Relaxed surfaces of Ba3Cu23Li10 (P-3m1)

Miller indices refer to the conventional cell with roughly a = 5.0 Å, c = 24.9 Å. A slab's termination, or an adsorbate's site, needn't be the most stable one. Unless it was free, the lattice is the bulk crystal's, which may come from another functional.

A (0001) slab (6 Ba, 46 Cu and 20 Li atoms), relaxed in r2SCAN+rVV10 with the first 46 atoms held:
72
Lattice="5.0929 0 0 0 8.8212 0 0 0 39.9901" pbc="T T F"
Li 0 0 12.386
Li 2.546 4.411 12.386
Cu 1.263 2.211 13.875
Cu 3.83 2.211 13.875
Cu 0 4.399 13.875
Cu 1.283 6.622 13.875
Cu 3.81 6.622 13.875
Cu 2.546 8.81 13.875
Ba 0 0 15.936
Cu 0 2.94 15.92
Ba 2.546 4.411 15.936
Cu 2.546 7.351 15.92
Cu 2.546 1.47 15.953
Cu 0 5.881 15.953
Cu 2.546 0.012 17.998
Cu 1.283 2.199 17.998
Cu 3.81 2.199 17.998
Cu 0 4.422 17.998
Cu 1.263 6.61 17.998
Cu 3.83 6.61 17.998
Li 0 0 19.487
Li 2.546 4.411 19.487
Cu 0 2.94 19.889
Cu 2.546 7.351 19.889
Li 2.546 1.47 20.302
Li 0 5.881 20.302
Cu 0 1.455 21.777
Cu 1.287 3.683 21.777
Cu 3.806 3.683 21.777
Cu 2.546 5.865 21.777
Cu 1.26 8.094 21.777
Cu 3.833 8.094 21.777
Li 0 0 23.946
Li 2.546 4.411 23.946
Ba 2.546 1.47 23.954
Li 0 2.94 23.973
Ba 0 5.881 23.954
Li 2.546 7.351 23.973
Cu 0 1.485 26.138
Cu 1.26 3.668 26.138
Cu 3.833 3.668 26.138
Cu 2.546 5.896 26.138
Cu 1.286 8.079 26.138
Cu 3.807 8.079 26.138
Li 2.546 1.47 27.578
Li 0 5.881 27.578
Li 2.546 1.96 7.916
Ba 2.546 7.069 8.143
Li 0 3.052 8.984
Cu 1.255 0.761 9.98
Cu 3.838 0.761 9.98
Cu 2.546 2.984 10.114
Cu 0 7.391 10.118
Cu 1.273 5.087 10.15
Cu 3.82 5.087 10.15
Li 0 2.91 11.629
Li 2.546 7.364 11.577
Cu 2.546 1.432 11.945
Cu 0 5.904 11.987
Cu 0 8.808 28.006
Cu 2.546 4.441 28.059
Li 2.546 7.299 28.404
Li 0 2.974 28.461
Cu 1.324 0.674 29.849
Cu 3.769 0.674 29.849
Cu 2.546 2.881 29.871
Cu 0 7.33 29.893
Cu 1.271 5.144 30.012
Cu 3.821 5.144 30.012
Li 2.546 7.43 31.053
Ba 0 2.593 31.875
Li 0 6.258 32.082

A (11-24) slab (15 Ba, 115 Cu and 50 Li atoms), relaxed in r2SCAN+rVV10 with the first 65 atoms held:
180
Lattice="8.8212 0 0 0 26.2227 0 0 0 27.5571" pbc="T T F"
Li 2.94 11.538 11.681
Cu 3.668 8.911 11.941
Cu 6.622 21.846 11.892
Cu 2.211 21.854 11.873
Cu 8.079 8.901 11.965
Cu 7.336 12.866 12.24
Li 7.351 19.232 12.161
Ba 1.47 6.399 12.278
Li 4.411 6.392 12.275
Li 7.351 6.416 12.285
Cu 1.47 19.613 12.321
Cu 4.422 26.144 12.311
Li 4.411 19.983 12.477
Cu 3.683 3.903 12.593
Cu 8.094 3.893 12.618
Cu 5.138 17.384 12.749
Cu 0.727 17.374 12.774
Li 0 1.294 12.889
Cu 2.94 1.664 13.046
Cu 5.896 8.411 13.126
Li 0 14.885 13.092
Ba 2.94 14.878 13.089
Li 5.881 14.861 13.081
Cu 8.81 21.355 13.056
Li 5.881 2.045 13.206
Cu 0.743 12.366 13.426
Cu 5.153 12.376 13.402
Cu 2.199 25.646 13.494
Cu 6.61 25.654 13.475
Li 1.47 9.739 13.686
Cu 1.455 3.403 13.779
Cu 4.411 10.144 13.857
Cu 7.366 16.885 13.935
Cu 7.351 23.24 13.85
Cu 1.47 23.27 13.863
Ba 4.411 23.255 13.857
Li 7.351 10.549 14.027
Cu 2.211 20.857 14.238
Cu 6.622 20.865 14.22
Cu 3.668 7.912 14.311
Cu 8.079 7.922 14.288
Li 2.94 18.243 14.507
Li 0 5.403 14.621
Li 2.94 5.427 14.632
Ba 5.881 5.41 14.624
Cu 2.926 11.877 14.587
Cu 5.881 18.624 14.668
Cu 0.012 25.155 14.657
Li 0 18.994 14.824
Cu 8.094 2.914 14.94
Cu 3.683 2.903 14.964
Cu 0.727 16.395 15.096
Cu 5.138 16.385 15.12
Li 4.411 0.305 15.236
Cu 7.351 0.675 15.392
Li 1.47 13.872 15.428
Li 4.411 13.896 15.438
Ba 7.351 13.889 15.435
Cu 4.399 20.366 15.402
Cu 1.485 7.422 15.473
Li 1.47 1.056 15.552
Cu 0.743 11.387 15.748
Cu 5.153 11.377 15.772
Cu 2.199 24.665 15.821
Cu 6.61 24.657 15.84
Ba 6.439 20.692 7.275
Li 7.342 14.826 7.422
Li 0.111 17.614 7.801
Cu 3.391 5.592 8.172
Li 0.071 2.977 8.461
Li 2.442 8.166 8.501
Cu 5.898 16.931 8.546
Ba 4.375 25.177 8.504
Cu 0.595 20.355 8.594
Cu 8.756 22.852 8.603
Cu 2.882 3.288 8.686
Li 5.632 3.639 8.698
Cu 6.731 1.14 8.922
Cu 5.97 10.382 8.904
Cu 0.9 14.389 8.92
Cu 5.167 14.52 8.945
Cu 2.037 1.16 8.987
Cu 7.534 25.009 8.966
Li 1.589 11.602 9.107
Li 2.659 16.575 9.091
Cu 1.299 24.999 9.102
Cu 4.498 12.171 9.273
Cu 1.443 5.12 9.409
Cu 7.421 18.832 9.412
Li 0.094 7.313 9.522
Ba 5.679 7.365 9.464
Li 7.383 12.501 9.513
Cu 2.094 22.578 9.558
Cu 6.56 22.787 9.599
Cu 8.113 9.765 9.719
Cu 3.721 9.991 9.817
Li 3.062 20.054 9.865
Cu 8.791 0.721 10.02
Cu 2.979 13.868 10.018
Cu 5.832 20.487 10.172
Cu 8.071 4.83 10.345
Cu 0.895 18.531 10.283
Cu 3.753 4.713 10.351
Cu 5.145 18.273 10.445
Li 4.37 2.065 10.622
Ba 7.757 15.959 10.58
Li 8.625 21.005 10.588
Cu 4.351 22.294 10.581
Cu 7.325 2.569 10.717
Cu 1.522 9.363 10.725
Li 4.528 15.947 10.689
Li 1.463 2.925 10.98
Cu 0.789 13.285 11.069
Cu 5.207 13.399 11.15
Cu 2.237 0.277 11.159
Cu 6.548 0.308 11.154
Cu 3.037 24.215 11.253
Cu 5.682 24.279 11.341
Cu 5.888 4.374 11.444
Li 5.919 10.642 11.42
Cu 0.033 11.099 11.541
Ba 8.788 24.233 11.515
Cu 2.957 17.866 11.555
Li 5.869 8.758 15.923
Cu 5.899 2.421 16.095
Cu 8.801 9.189 16.149
Ba 0.008 22.289 16.189
Li 2.922 9.671 16.295
Cu 2.948 15.868 16.281
Cu 3.102 22.19 16.422
Cu 5.722 22.236 16.36
Cu 3.631 6.955 16.534
Cu 2.262 19.922 16.532
Cu 8.046 7.011 16.617
Cu 6.582 19.981 16.55
Li 7.358 17.331 16.702
Cu 7.338 10.937 16.934
Cu 1.5 17.655 16.986
Li 4.404 4.35 17.115
Ba 1.16 4.413 17.113
Li 4.457 18.202 17.085
Cu 4.441 24.193 17.064
Cu 3.773 2.015 17.232
Cu 8.145 1.901 17.256
Cu 0.734 15.412 17.384
Cu 5.069 15.402 17.358
Li 0.103 25.613 17.644
Cu 2.979 26.017 17.605
Cu 5.863 6.473 17.679
Cu 0.024 19.457 17.664
Li 5.84 0.227 17.81
Cu 5.135 10.363 17.916
Cu 0.763 10.493 17.97
Cu 2.183 23.727 18.086
Cu 6.687 23.657 18.059
Cu 1.595 1.647 18.203
Li 6.601 3.732 18.238
Li 1.452 7.86 18.241
Ba 2.97 12.929 18.218
Li 6.079 12.764 18.3
Cu 7.336 15.099 18.279
Li 8.662 12.841 18.372
Cu 4.389 8.179 18.45
Li 7.292 8.783 18.495
Cu 7.501 21.296 18.582
Cu 1.427 21.361 18.563
Cu 3.501 5.915 18.71
Cu 6.744 18.973 18.673
Cu 7.945 5.975 18.788
Cu 2.897 9.938 18.849
Cu 2.125 19.061 18.768
Li 3.161 16.652 18.906
Cu 5.906 16.855 18.983
Cu 3.093 3.498 19.149
Cu 0.018 23.254 19.064
Li 8.758 17.245 19.243
Ba 4.467 21.358 19.26
Li 0.028 2.72 19.861
Li 1.389 5.557 20.251
Ba 5.576 6.199 20.752

A (11-24) slab (15 Ba, 115 Cu and 50 Li atoms), relaxed in r2SCAN+rVV10 with the first 64 atoms held:
180
Lattice="8.8212 0 0 0 26.2227 0 0 0 27.4011" pbc="T T F"
Cu 2.211 18.879 11.736
Cu 6.622 18.886 11.717
Cu 3.668 5.933 11.809
Cu 8.079 5.943 11.785
Li 2.94 16.265 12.005
Li 0 3.424 12.119
Li 2.94 3.449 12.129
Ba 5.881 3.432 12.122
Cu 2.926 9.898 12.084
Cu 5.881 16.645 12.165
Cu 0.012 23.177 12.155
Li 0 17.016 12.321
Cu 8.094 0.936 12.437
Cu 3.683 0.925 12.462
Cu 0.727 14.417 12.593
Cu 5.138 14.407 12.618
Li 4.411 24.549 12.733
Li 1.47 11.893 12.925
Li 4.411 11.918 12.936
Ba 7.351 11.911 12.933
Cu 4.399 18.388 12.9
Cu 7.351 24.92 12.89
Cu 1.485 5.444 12.97
Li 1.47 25.3 13.05
Cu 0.743 9.409 13.246
Cu 5.153 9.399 13.27
Cu 2.199 22.686 13.319
Cu 6.61 22.679 13.338
Li 5.881 6.771 13.53
Cu 5.865 0.436 13.623
Cu 0 7.177 13.701
Ba 0 20.288 13.701
Cu 2.94 20.273 13.694
Cu 5.881 20.303 13.707
Cu 2.956 13.917 13.779
Li 2.94 7.582 13.871
Cu 3.668 4.954 14.132
Cu 2.211 17.897 14.064
Cu 6.622 17.889 14.082
Cu 8.079 4.944 14.155
Cu 7.336 8.909 14.431
Li 7.351 15.276 14.351
Ba 1.47 2.442 14.468
Li 4.411 2.435 14.465
Li 7.351 2.46 14.476
Cu 1.47 15.656 14.512
Cu 4.422 22.188 14.501
Li 4.411 16.027 14.668
Cu 3.683 26.169 14.783
Cu 8.094 26.159 14.808
Cu 5.138 13.428 14.94
Cu 0.727 13.418 14.964
Li 0 23.56 15.08
Cu 8.81 17.399 15.246
Cu 2.94 23.93 15.236
Cu 5.896 4.455 15.317
Li 0 10.929 15.282
Ba 2.94 10.921 15.279
Li 5.881 10.904 15.272
Li 5.881 24.311 15.396
Cu 0.743 8.41 15.616
Cu 5.153 8.42 15.592
Cu 2.199 21.689 15.684
Cu 6.61 21.697 15.665
Li 2.944 11.947 7.243
Ba 0.394 17.108 7.397
Li 4.589 15.099 7.536
Li 4.495 0.013 8.322
Ba 8.82 22.21 8.321
Cu 1.345 13.919 8.385
Cu 5.529 17.58 8.438
Cu 4.432 19.957 8.454
Cu 7.309 0.38 8.626
Li 1.267 0.575 8.653
Cu 1.532 7.394 8.746
Cu 5.282 11.314 8.748
Cu 0.741 11.507 8.778
Cu 2.354 24.38 8.779
Cu 3.129 22.038 8.863
Cu 6.487 24.458 8.86
Li 5.994 8.589 8.962
Li 6.969 13.61 8.951
Cu 5.759 22.064 8.975
Li 4.582 4.479 9.2
Cu 0.049 9.167 9.154
Cu 2.86 15.805 9.193
Cu 5.912 2.199 9.279
Ba 1.456 4.359 9.31
Li 7.16 4.562 9.282
Li 2.957 9.559 9.321
Cu 6.619 19.613 9.362
Cu 2.193 19.753 9.398
Cu 3.666 6.834 9.587
Cu 8.121 6.968 9.657
Cu 7.373 10.885 9.867
Cu 4.414 23.987 9.885
Cu 5.258 15.649 10.055
Li 7.379 17.103 10.064
Cu 1.448 17.491 10.073
Cu 3.69 1.881 10.169
Cu 8.18 1.891 10.192
Cu 0.619 15.302 10.276
Li 4.138 17.978 10.27
Ba 3.359 13.029 10.38
Cu 8.806 19.315 10.429
Li 0.094 12.96 10.511
Li 8.784 25.32 10.498
Cu 5.909 6.411 10.609
Cu 2.948 25.839 10.56
Li 5.875 26.169 10.849
Cu 5.192 10.32 10.925
Cu 0.801 10.43 10.991
Cu 6.66 23.521 11.009
Cu 2.158 23.578 11.016
Cu 7.484 21.247 11.08
Cu 1.303 21.314 11.133
Cu 1.481 1.426 11.266
Li 1.493 7.674 11.26
Cu 4.434 8.141 11.401
Cu 7.313 14.857 11.421
Ba 4.395 21.233 11.353
Li 7.366 8.604 11.605
Li 1.456 5.749 15.796
Cu 4.388 6.212 16
Ba 4.426 19.343 16.048
Cu 1.508 25.719 15.98
Li 7.328 6.679 16.141
Cu 7.34 12.927 16.136
Cu 1.337 19.329 16.321
Cu 7.518 19.262 16.268
Cu 8.02 3.923 16.41
Cu 6.663 16.998 16.385
Cu 2.161 17.055 16.392
Cu 3.629 4.033 16.476
Li 2.946 14.407 16.552
Cu 2.912 7.942 16.792
Cu 5.873 14.737 16.841
Li 8.728 1.393 16.89
Li 0.038 15.256 16.904
Ba 5.462 1.324 17.021
Cu 0.016 21.26 16.972
Li 4.683 22.598 17.131
Cu 8.202 25.274 17.125
Cu 0.642 12.462 17.209
Cu 5.131 12.472 17.232
Cu 7.373 23.085 17.328
Li 1.442 23.473 17.337
Cu 3.563 24.927 17.346
Cu 1.449 3.468 17.535
Cu 4.407 16.589 17.516
Cu 0.701 7.385 17.744
Cu 5.156 7.519 17.814
Cu 6.628 20.823 18.004
Cu 2.202 20.963 18.039
Li 5.864 4.794 18.08
Li 1.661 9.791 18.119
Ba 7.365 9.994 18.091
Cu 2.909 12.154 18.122
Cu 8.772 5.186 18.247
Li 4.239 9.874 18.201
Cu 5.961 24.771 18.208
Li 2.828 5.764 18.439
Cu 3.062 18.511 18.426
Li 1.852 0.743 18.45
Cu 2.334 16.117 18.541
Cu 5.693 18.538 18.538
Cu 8.08 2.846 18.623
Cu 6.467 16.196 18.622
Cu 3.539 3.039 18.653
Cu 7.289 6.959 18.655
Li 7.554 13.778 18.748
Cu 1.512 13.973 18.775
Cu 4.389 20.619 18.947
Cu 7.476 0.434 19.016
Cu 3.292 22.996 18.963
Li 4.326 14.34 19.079
Ba 0.002 18.366 19.08
Li 4.233 25.477 19.865
Ba 8.427 23.468 20.004
Li 5.878 2.406 20.158

A (11-23) slab (15 Ba, 115 Cu and 50 Li atoms), relaxed in r2SCAN+rVV10 with the first 63 atoms held:
180
Lattice="8.8212 0 0 4.4106 25.3425 0 0 0 27.9604" pbc="T T F"
Li 2.94 6.127 12.103
Ba 5.881 6.11 12.098
Li 8.821 6.102 12.095
Li 4.411 14.635 12.122
Ba 7.351 14.627 12.12
Li 10.291 14.609 12.114
Ba 8.821 23.04 12.109
Cu 11.762 23.024 12.104
Cu 5.881 23.055 12.114
Cu 8.094 3.653 12.643
Cu 3.683 3.645 12.668
Cu 5.153 12.157 12.688
Cu 9.564 12.165 12.663
Cu 6.622 20.687 12.711
Cu 11.032 20.693 12.692
Cu 4.422 25.006 12.73
Cu 1.485 8.192 12.756
Cu 2.956 16.704 12.776
Li 4.411 1.083 13.179
Li 5.881 9.565 13.19
Li 7.351 18.109 13.221
Cu 7.351 1.466 13.3
Cu 8.821 9.985 13.323
Cu 10.291 18.503 13.345
Li 1.47 1.86 13.425
Li 2.94 10.404 13.455
Li 4.411 18.886 13.466
Cu 5.865 3.266 13.869
Cu 7.336 11.777 13.89
Cu 8.81 20.306 13.915
Cu 6.61 24.625 13.935
Cu 3.668 7.812 13.958
Cu 8.079 7.804 13.982
Cu 5.138 16.324 13.978
Cu 9.549 16.316 14.003
Cu 11.021 24.619 13.954
Ba 1.47 5.342 14.526
Li 4.411 5.335 14.523
Li 7.351 5.36 14.531
Li 5.881 13.842 14.542
Ba 2.94 13.86 14.548
Ba 4.411 22.272 14.537
Cu 7.351 22.256 14.532
Cu 10.291 22.288 14.542
Li 8.821 13.867 14.55
Cu 3.683 2.886 15.071
Cu 8.094 2.878 15.096
Cu 5.153 11.398 15.091
Cu 9.564 11.39 15.116
Cu 6.622 19.925 15.12
Cu 11.032 19.919 15.139
Cu 5.896 7.424 15.184
Cu 7.366 15.936 15.204
Cu 8.833 24.238 15.158
Li 8.821 0.315 15.607
Li 10.291 8.798 15.618
Li 11.762 17.341 15.649
Cu 2.94 0.699 15.728
Cu 4.411 9.217 15.751
Cu 5.881 17.735 15.773
Li 5.881 1.092 15.853
Li 7.351 9.636 15.883
Li 8.821 18.119 15.894
Cu 10.324 9.634 8.41
Li 4.469 2.403 8.602
Li 5.976 10.827 8.623
Li 7.41 19.382 8.648
Cu 7.331 2.828 8.829
Cu 8.83 11.4 8.814
Li 1.239 2.976 8.895
Li 2.865 11.774 8.939
Li 4.175 19.985 8.94
Li 5.999 15.203 9.02
Cu 10.24 19.813 8.952
Li 4.567 6.866 9.103
Li 7.147 6.904 9.141
Cu 2.338 0.652 9.248
Ba 1.448 6.671 9.177
Li 8.596 15.284 9.163
Ba 2.892 15.704 9.24
Ba 4.396 23.81 9.154
Cu 3.64 9.206 9.319
Cu 5.311 17.644 9.338
Cu 8.847 21.721 9.291
Cu 6.489 0.76 9.351
Cu 5.888 4.623 9.377
Cu 8.1 9.261 9.39
Cu 7.311 13.064 9.444
Cu 9.369 17.754 9.448
Cu 7.508 23.721 9.582
Cu 10.126 23.788 9.611
Cu 3.681 4.402 10.302
Cu 8.158 4.409 10.326
Cu 5.088 12.92 10.307
Cu 6.624 21.471 10.31
Cu 11.097 21.511 10.317
Cu 4.405 0.364 10.404
Cu 5.889 8.864 10.386
Cu 9.616 12.965 10.356
Cu 7.333 17.313 10.516
Li 8.769 1.699 10.884
Cu 2.919 2.208 10.91
Li 10.296 10.197 10.897
Cu 4.428 10.708 10.96
Li 11.709 18.807 10.986
Cu 5.881 19.256 10.951
Li 5.874 2.564 11.167
Li 7.349 11.084 11.209
Li 8.775 19.623 11.181
Cu 1.463 4.057 11.437
Cu 4.414 21.12 11.443
Cu 2.931 12.563 11.468
Cu 3.673 8.499 11.613
Cu 8.099 8.457 11.598
Cu 9.57 16.972 11.642
Cu 5.089 17.052 11.647
Cu 6.558 25.331 11.554
Cu 11.07 25.282 11.551
Cu 2.891 11.055 16.225
Cu 1.501 2.49 16.333
Cu 3.603 7.115 16.302
Cu 9.61 15.521 16.345
Cu 5.13 15.567 16.348
Cu 11.066 23.79 16.303
Cu 8.111 7.055 16.367
Cu 4.391 19.534 16.37
Cu 6.596 23.834 16.359
Ba 8.805 21.435 16.941
Li 8.798 4.519 17.105
Li 4.405 13.167 17.108
Cu 11.885 21.44 17.099
Cu 5.756 21.42 17.199
Cu 9.412 10.514 17.277
Ba 7.5 13.077 17.321
Cu 8.135 2.18 17.423
Ba 5.126 4.546 17.437
Cu 4.989 10.723 17.512
Cu 11.033 19.237 17.544
Cu 1.548 6.821 17.598
Li 7.568 16.54 17.619
Cu 4.407 23.425 17.602
Li 6.096 8.045 17.655
Cu 3.016 15.188 17.69
Cu 6.48 19.113 17.688
Li 9.177 24.811 17.707
Cu 3.546 1.73 17.808
Li 10.66 12.615 17.987
Cu 10.275 17.043 18.025
Cu 11.798 25.307 17.975
Li 1.228 0.345 18.103
Li 2.704 9.487 18.197
Li 4.191 17.538 18.207
Cu 8.701 8.462 18.332
Cu 5.984 1.82 18.457
Cu 3.823 7.318 18.632
Cu 7.106 10.274 18.618
Cu 8.153 6.144 18.684
Cu 5.324 15.316 18.703
Cu 6.6 23.135 18.702
Cu 10.973 23.055 18.682
Cu 9.662 14.886 18.798
Cu 8.642 18.719 18.802
Li 1.453 3.153 18.922
Cu 7.52 3.792 19.158
Cu 7.423 20.791 19.343
Cu 7.687 25.174 19.406
Cu 5.02 9.252 19.466
Cu 6.532 17.457 19.462
Cu 10.013 20.8 19.509
Cu 9.333 10.448 19.616
Cu 7.464 15.163 19.743
Cu 8.764 22.915 19.681
Cu 10.847 18.525 19.782
Ba 4.37 20.838 20.001
Li 6.073 6.817 20.155
Li 4.395 1.966 20.342
Ba 4.537 12.464 20.321
Li 8.856 12.903 20.506
Ba 1.64 7.295 20.729
Li 7.297 9.545 20.918

A (11-23) slab (15 Ba, 115 Cu and 50 Li atoms), relaxed in r2SCAN+rVV10 with the first 81 atoms held:
180
Lattice="8.8212 0 0 4.4106 25.3425 0 0 0 29.2307" pbc="T T F"
Li 2.94 4.592 12.168
Ba 5.881 4.574 12.162
Li 8.821 4.567 12.16
Li 4.411 13.099 12.187
Ba 7.351 13.092 12.184
Li 10.291 13.074 12.179
Cu 5.881 21.52 12.178
Ba 8.821 21.504 12.173
Cu 11.762 21.489 12.168
Cu 3.683 2.11 12.732
Cu 8.094 2.118 12.707
Cu 9.564 10.63 12.728
Cu 1.485 6.656 12.82
Cu 5.153 10.622 12.752
Cu 2.956 15.168 12.841
Cu 6.622 19.151 12.775
Cu 11.032 19.158 12.756
Cu 4.422 23.47 12.795
Li 8.821 24.89 13.244
Li 5.881 8.03 13.255
Li 7.351 16.574 13.285
Cu 8.821 8.449 13.387
Cu 10.291 16.968 13.41
Cu 11.762 25.273 13.365
Li 1.47 0.325 13.489
Li 2.94 8.869 13.52
Li 4.411 17.351 13.531
Cu 5.865 1.73 13.934
Cu 3.668 6.276 14.022
Cu 8.079 6.269 14.047
Cu 7.336 10.242 13.954
Cu 5.138 14.789 14.042
Cu 8.81 18.771 13.98
Cu 6.61 23.09 13.999
Cu 11.021 23.083 14.018
Cu 9.549 14.78 14.068
Ba 1.47 3.807 14.59
Li 4.411 3.799 14.588
Li 7.351 3.825 14.596
Ba 2.94 12.324 14.612
Li 5.881 12.306 14.607
Li 8.821 12.332 14.615
Ba 4.411 20.737 14.601
Cu 7.351 20.721 14.596
Cu 10.291 20.752 14.606
Cu 3.683 1.35 15.135
Cu 8.094 1.342 15.16
Cu 5.896 5.889 15.248
Cu 5.153 9.862 15.156
Cu 9.564 9.855 15.18
Cu 6.622 18.39 15.184
Cu 11.032 18.384 15.203
Cu 8.833 22.703 15.223
Cu 7.366 14.401 15.269
Li 1.47 7.262 15.683
Li 2.94 15.806 15.713
Li 4.411 24.122 15.672
Cu 4.411 7.682 15.815
Cu 5.881 16.2 15.838
Cu 7.351 24.506 15.793
Li 7.351 8.101 15.948
Li 10.291 24.9 15.917
Li 8.821 16.583 15.959
Cu 1.455 0.963 16.362
Cu 2.926 9.475 16.382
Cu 4.399 18.003 16.408
Cu 6.61 22.316 16.447
Cu 11.021 22.322 16.427
Cu 3.668 5.501 16.475
Cu 8.079 5.509 16.45
Cu 5.138 14.013 16.496
Cu 9.549 14.021 16.47
Ba 5.881 3.039 17.018
Li 8.821 3.032 17.016
Li 2.94 3.057 17.024
Li 10.291 11.539 17.035
Li 4.411 11.564 17.043
Ba 7.351 11.557 17.04
Cu 5.881 19.985 17.034
Ba 8.821 19.969 17.029
Cu 11.762 19.953 17.024
Cu 10.861 20.471 8.168
Cu 2.902 16.513 8.53
Li 7.438 17.816 8.717
Cu 10.222 18.293 8.912
Li 4.238 18.701 8.918
Li 5.729 2.996 8.956
Ba 1.535 5.114 9.243
Ba 2.911 13.522 9.193
Li 6.988 5.629 9.322
Li 5.994 13.836 9.263
Li 8.631 13.778 9.324
Cu 8.762 20.182 9.332
Ba 4.387 22.376 9.313
Cu 5.074 16.174 9.41
Cu 6.757 24.527 9.362
Cu 9.514 16.135 9.47
Cu 7.5 22.231 9.666
Cu 10.102 22.279 9.658
Cu 4.416 5.316 9.903
Cu 8.094 2.974 10.442
Cu 11.074 19.919 10.435
Cu 6.583 19.953 10.376
Cu 3.63 2.98 10.451
Cu 5.062 11.417 10.478
Cu 9.586 11.463 10.492
Cu 7.315 15.808 10.465
Cu 8.862 24.173 10.518
Cu 5.797 7.275 10.713
Li 0.147 0.327 10.92
Cu 2.985 0.715 11.003
Li 1.533 8.73 11.019
Li 11.742 17.194 10.99
Cu 5.897 17.711 11.021
Cu 4.364 9.135 11.085
Li 7.268 9.558 11.098
Li 5.849 0.994 11.247
Li 8.795 18.084 11.22
Cu 1.452 2.528 11.546
Cu 4.417 19.566 11.539
Cu 3.568 6.943 11.617
Cu 8.09 6.971 11.614
Cu 2.913 10.986 11.594
Cu 6.576 23.835 11.628
Cu 11.044 23.765 11.569
Cu 9.545 15.435 11.702
Cu 5.119 15.48 11.698
Cu 8.107 0.591 17.476
Cu 3.668 0.678 17.501
Cu 5.16 9.215 17.512
Cu 9.583 9.198 17.509
Cu 2.95 13.633 17.629
Cu 6.594 17.7 17.635
Cu 11.073 17.667 17.579
Cu 1.44 5.135 17.679
Cu 4.399 21.899 17.666
Li 5.865 6.542 17.985
Li 8.824 23.386 17.988
Li 7.391 15.081 18.104
Cu 10.276 15.462 18.148
Cu 8.831 7.017 18.175
Li 2.966 7.53 18.234
Cu 11.736 23.751 18.174
Li 5.887 24.274 18.212
Li 4.262 15.841 18.251
Cu 5.871 0.287 18.713
Cu 5.114 13.171 18.726
Cu 8.784 17.31 18.666
Cu 3.58 4.787 18.787
Cu 8.023 4.89 18.809
Cu 7.386 8.866 18.757
Cu 9.607 13.213 18.755
Cu 6.556 21.548 18.775
Cu 11.044 21.511 18.82
Cu 7.531 19.185 19.54
Cu 10.135 19.246 19.543
Li 4.219 2.347 19.566
Cu 5.184 8.523 19.744
Cu 9.645 8.556 19.807
Cu 10.882 16.953 19.837
Cu 8.113 25.309 19.759
Cu 12.46 25.278 19.819
Cu 5.887 4.476 19.851
Li 6.031 10.85 19.877
Ba 4.429 19.101 19.898
Cu 8.861 21.286 19.871
Li 8.671 10.859 19.985
Ba 0.984 2.579 20.133
Ba 2.947 11.265 20.121
Li 1.654 6.07 20.276
Cu 4.455 6.381 20.324
Li 4.553 22.775 20.291
Cu 7.385 23.165 20.316
Li 7.232 6.893 20.52
Li 10.187 23.592 20.458
Cu 5.863 24.944 20.649
Cu 2.993 8.216 20.685
Li 6.214 1.518 21.011
Cu 6.772 20.981 21.042
Cu 3.815 4.227 21.086
